Relaxed structures: Cu3TaS2Te2

A uniaxial stress strained Cu3TaS2Te2 along [010]. Positive strain is tensile. Indices refer to the conventional cell of the ordered crystal (Cmm2). The atoms and the rest of the lattice relaxed, so that the only stress is the imposed one.

Cu3TaS2Te2 (Cmm2), -3% uniaxial strain along [010], relaxed in r2SCAN:
{"group": "Cmm2", "cell": {"a": 8.025, "b": 8.049, "c": 5.72}, "sites": [["Cu", "2a", 0, 0, 0.0042], ["Cu", "4c", 0.25, 0.25, 0.5393], ["S", "4e", 0, 0.2312, 0.7523], ["Ta", "2a", 0, 0, 0.5143], ["Te", "4d", 0.2296, 0.5, 0.2509]]}

Cu3TaS2Te2 (Cmm2), -3% uniaxial strain along [010], relaxed in PBEsol:
{"group": "Cmm2", "cell": {"a": 7.907, "b": 7.937, "c": 5.638}, "sites": [["Cu", "2a", 0, 0, 0.0032], ["Cu", "4c", 0.25, 0.25, 0.5404], ["S", "4e", 0, 0.2342, 0.7557], ["Ta", "2a", 0, 0, 0.5133], ["Te", "4d", 0.2256, 0.5, 0.2475]]}

Cu3TaS2Te2 (Cmm2), -1.5% uniaxial strain along [010], relaxed in r2SCAN:
{"group": "Cmm2", "cell": {"a": 7.999, "b": 8.174, "c": 5.705}, "sites": [["Cu", "2a", 0, 0, 0.0049], ["Cu", "4c", 0.25, 0.25, 0.5372], ["S", "4e", 0, 0.2284, 0.7524], ["Ta", "2a", 0, 0, 0.5153], ["Te", "4d", 0.2286, 0.5, 0.2521]]}

Cu3TaS2Te2 (Cmm2), -1.5% uniaxial strain along [010], relaxed in PBEsol:
{"group": "Cmm2", "cell": {"a": 7.881, "b": 8.059, "c": 5.625}, "sites": [["Cu", "2a", 0, 0, 0.0038], ["Cu", "4c", 0.25, 0.25, 0.5381], ["S", "4e", 0, 0.2313, 0.7557], ["Ta", "2a", 0, 0, 0.5144], ["Te", "4d", 0.2246, 0.5, 0.2488]]}

Cu3TaS2Te2 (Cmm2), +1.5% uniaxial strain along [010], relaxed in r2SCAN:
{"group": "Cmm2", "cell": {"a": 7.953, "b": 8.422, "c": 5.677}, "sites": [["Cu", "2a", 0, 0, 0.0061], ["Cu", "4c", 0.25, 0.25, 0.5337], ["S", "4e", 0, 0.223, 0.7523], ["Ta", "2a", 0, 0, 0.5171], ["Te", "4d", 0.2267, 0.5, 0.2543]]}

Cu3TaS2Te2 (Cmm2), +1.5% uniaxial strain along [010], relaxed in PBEsol:
{"group": "Cmm2", "cell": {"a": 7.835, "b": 8.305, "c": 5.6}, "sites": [["Cu", "2a", 0, 0, 0.005], ["Cu", "4c", 0.25, 0.25, 0.5343], ["S", "4e", 0, 0.2259, 0.7556], ["Ta", "2a", 0, 0, 0.5164], ["Te", "4d", 0.2228, 0.5, 0.2512]]}

Cu3TaS2Te2 (Cmm2), +3% uniaxial strain along [010], relaxed in r2SCAN:
{"group": "Cmm2", "cell": {"a": 7.934, "b": 8.547, "c": 5.665}, "sites": [["Cu", "2a", 0, 0, 0.0067], ["Cu", "4c", 0.25, 0.25, 0.5322], ["S", "4e", 0, 0.2204, 0.7521], ["Ta", "2a", 0, 0, 0.5179], ["Te", "4d", 0.2259, 0.5, 0.2552]]}

Cu3TaS2Te2 (Cmm2), +3% uniaxial strain along [010], relaxed in PBEsol:
{"group": "Cmm2", "cell": {"a": 7.815, "b": 8.428, "c": 5.588}, "sites": [["Cu", "2a", 0, 0, 0.0056], ["Cu", "4c", 0.25, 0.25, 0.5326], ["S", "4e", 0, 0.2233, 0.7554], ["Ta", "2a", 0, 0, 0.5173], ["Te", "4d", 0.222, 0.5, 0.2523]]}

Cu3TaS2Te2 (Cmm2), +3% uniaxial strain along [010], other dimensions held, relaxed in r2SCAN:
{"group": "Cmm2", "cell": {"a": 7.975, "b": 8.547, "c": 5.691}, "sites": [["Cu", "2a", 0, 0, 0.0063], ["Cu", "4c", 0.25, 0.25, 0.5326], ["S", "4e", 0, 0.2203, 0.7512], ["Ta", "2a", 0, 0, 0.5177], ["Te", "4d", 0.2272, 0.5, 0.256]]}

Cu3TaS2Te2 (Cmm2), +3% uniaxial strain along [010], other dimensions held, relaxed in PBEsol:
{"group": "Cmm2", "cell": {"a": 7.857, "b": 8.428, "c": 5.612}, "sites": [["Cu", "2a", 0, 0, 0.0052], ["Cu", "4c", 0.25, 0.25, 0.5331], ["S", "4e", 0, 0.2231, 0.7544], ["Ta", "2a", 0, 0, 0.517], ["Te", "4d", 0.2233, 0.5, 0.2532]]}
